Relaxed structures: Fm-3m Pt(111) on P63/mmc Co(10-10)

3 cells of Pt(111) on 2 of Co(10-10), with [11-2] along [1-21-3]; the film is strained by +2.3% and −4.1% in the plane and +1.2% along its normal. The learned potential PET-MAD placed the film on the substrate, for up to three pairs of terminations. DFT then relaxed up to 6 Å on each side of the interface, with the rest of the substrate held and the rest of the film rigid, and the same atoms of each slab alone.

The interface (Co24Pt18), relaxed in r2SCAN+rVV10:
42
Lattice="2.4663 4.0027 0 -2.4663 4.0027 0 0 0 38.4" pbc="T T F"
Co -1.233 3.002 6.791
Co 1.233 3.002 6.791
Co 0 1.001 7.503
Co 0 5.003 7.503
Co 0 3.002 8.927
Co 0 7.005 8.927
Co -1.233 5.003 9.639
Co 1.233 5.003 9.639
Co -1.233 3.002 11.062
Co 1.233 3.002 11.062
Co 0 1.001 11.774
Co 0 5.003 11.774
Co -0.001 3.002 13.197
Co -0.001 7.005 13.197
Co -1.233 5.003 13.901
Co 1.231 5.003 13.901
Co -1.237 3.002 15.332
Co 1.23 3.002 15.332
Co -0.004 1 16.015
Co -0.002 5.003 16.036
Co -0.004 3.01 17.456
Co -0.003 6.998 17.459
Co -1.256 5.003 18.14
Co 1.247 5.003 18.145
Pt -0.015 2.351 20.029
Pt -0.015 7.672 20.034
Pt -0.01 5.012 20.28
Pt 0.846 3.664 22.467
Pt -1.653 5.011 22.475
Pt 0.847 6.358 22.467
Pt -0.778 3.675 24.757
Pt 1.687 5.01 24.766
Pt -0.778 6.345 24.756
Pt 0.08 2.341 27.027
Pt 0.08 5.009 27.027
Pt 0.08 7.678 27.027
Pt 0.909 3.676 29.302
Pt -1.557 5.01 29.302
Pt 0.909 6.344 29.302
Pt -0.74 3.679 31.619
Pt 1.726 5.013 31.619
Pt -0.74 6.347 31.619

The strained slab of Fm-3m Pt(111) alone (Pt18), relaxed in r2SCAN+rVV10:
18
Lattice="2.4663 4.0027 0 -2.4663 4.0027 0 0 0 25.6" pbc="T T F"
Pt 0.001 2.339 7.104
Pt 0.001 5.007 7.104
Pt 0.001 7.676 7.104
Pt 0.838 3.673 9.408
Pt -1.629 5.007 9.408
Pt 0.838 6.341 9.408
Pt -0.78 3.673 11.677
Pt 1.686 5.007 11.677
Pt -0.78 6.341 11.677
Pt 0.054 2.339 13.936
Pt 0.054 5.008 13.936
Pt 0.054 7.676 13.936
Pt 0.883 3.674 16.211
Pt -1.584 5.008 16.211
Pt 0.883 6.342 16.211
Pt -0.767 3.677 18.527
Pt 1.7 5.011 18.527
Pt -0.767 6.345 18.527
